Relaxed crystal structures

Sr2TeSe (R-3m), relaxed in r2SCAN+rVV10:
{"group": "R-3m", "cell": {"a": 4.558, "c": 22.403}, "sites": [["Sr", "6c", 0, 0, 0.2449], ["Te", "3a", 0, 0, 0], ["Se", "3b", 0, 0, 0.5]]}

Ba2TeSe (R-3m), relaxed in r2SCAN+rVV10:
{"group": "R-3m", "cell": {"a": 4.81, "c": 23.645}, "sites": [["Ba", "6c", 0, 0, 0.2451], ["Te", "3a", 0, 0, 0], ["Se", "3b", 0, 0, 0.5]]}

Ca2SeS (P63/mmc), relaxed in r2SCAN+rVV10:
{"group": "P6_3/mmc", "cell": {"a": 4.064, "c": 13.659}, "sites": [["Ca", "4f", "1/3", "2/3", 0.1186], ["S", "2a", 0, 0, 0], ["Se", "2d", "1/3", "2/3", 0.75]]}

Ca2SeS (R-3m), relaxed in r2SCAN+rVV10:
{"group": "R-3m", "cell": {"a": 4.064, "c": 40.979}, "sites": [["Ca", "3a", 0, 0, 0], ["Ca", "3b", 0, 0, 0.5], ["Ca", "6c", 0, 0, 0.0875], ["Se", "6c", 0, 0, 0.377], ["S", "6c", 0, 0, 0.2063]]}

Ca2SeS (R3m), relaxed in r2SCAN+rVV10:
{"group": "R3m", "cell": {"a": 4.074, "c": 61.072}, "sites": [["Ca", "3a", 0, 0, 0], ["Ca", "3a", 0, 0, 0.0587], ["Ca", "3a", 0, 0, 0.1174], ["Ca", "3a", 0, 0, 0.8409], ["Ca", "3a", 0, 0, 0.5606], ["Ca", "3a", 0, 0, 0.2803], ["Se", "3a", 0, 0, 0.3627], ["Se", "3a", 0, 0, 0.7547], ["Se", "3a", 0, 0, 0.4791], ["S", "3a", 0, 0, 0.2007], ["S", "3a", 0, 0, 0.9205], ["S", "3a", 0, 0, 0.6402]]}

Ca2SeS (P3m1), relaxed in r2SCAN+rVV10:
{"group": "P3m1", "cell": {"a": 4.07, "c": 34.018}, "sites": [["Ca", "1a", 0, 0, 0], ["Ca", "1a", 0, 0, 0.1054], ["Ca", "1a", 0, 0, 0.2107], ["Ca", "1a", 0, 0, 0.3161], ["Ca", "1a", 0, 0, 0.4215], ["Ca", "1c", "2/3", "1/3", 0.5236], ["Ca", "1b", "1/3", "2/3", 0.6189], ["Ca", "1a", 0, 0, 0.7142], ["Ca", "1c", "2/3", "1/3", 0.8095], ["Ca", "1b", "1/3", "2/3", 0.9048], ["Se", "1b", "1/3", "2/3", 0.0528], ["Se", "1c", "2/3", "1/3", 0.1581], ["Se", "1b", "1/3", "2/3", 0.2634], ["Se", "1c", "2/3", "1/3", 0.3687], ["Se", "1b", "1/3", "2/3", 0.4725], ["S", "1a", 0, 0, 0.5712], ["S", "1c", "2/3", "1/3", 0.6665], ["S", "1b", "1/3", "2/3", 0.7618], ["S", "1a", 0, 0, 0.8571], ["S", "1c", "2/3", "1/3", 0.9525]]}

Ca2SeS (P-4m2), relaxed in r2SCAN+rVV10:
{"group": "P-4m2", "cell": {"a": 4.531, "c": 6.37}, "sites": [["Ca", "2g", 0, 0.5, 0.2375], ["S", "1a", 0, 0, 0], ["Se", "1c", 0.5, 0.5, 0.5]]}
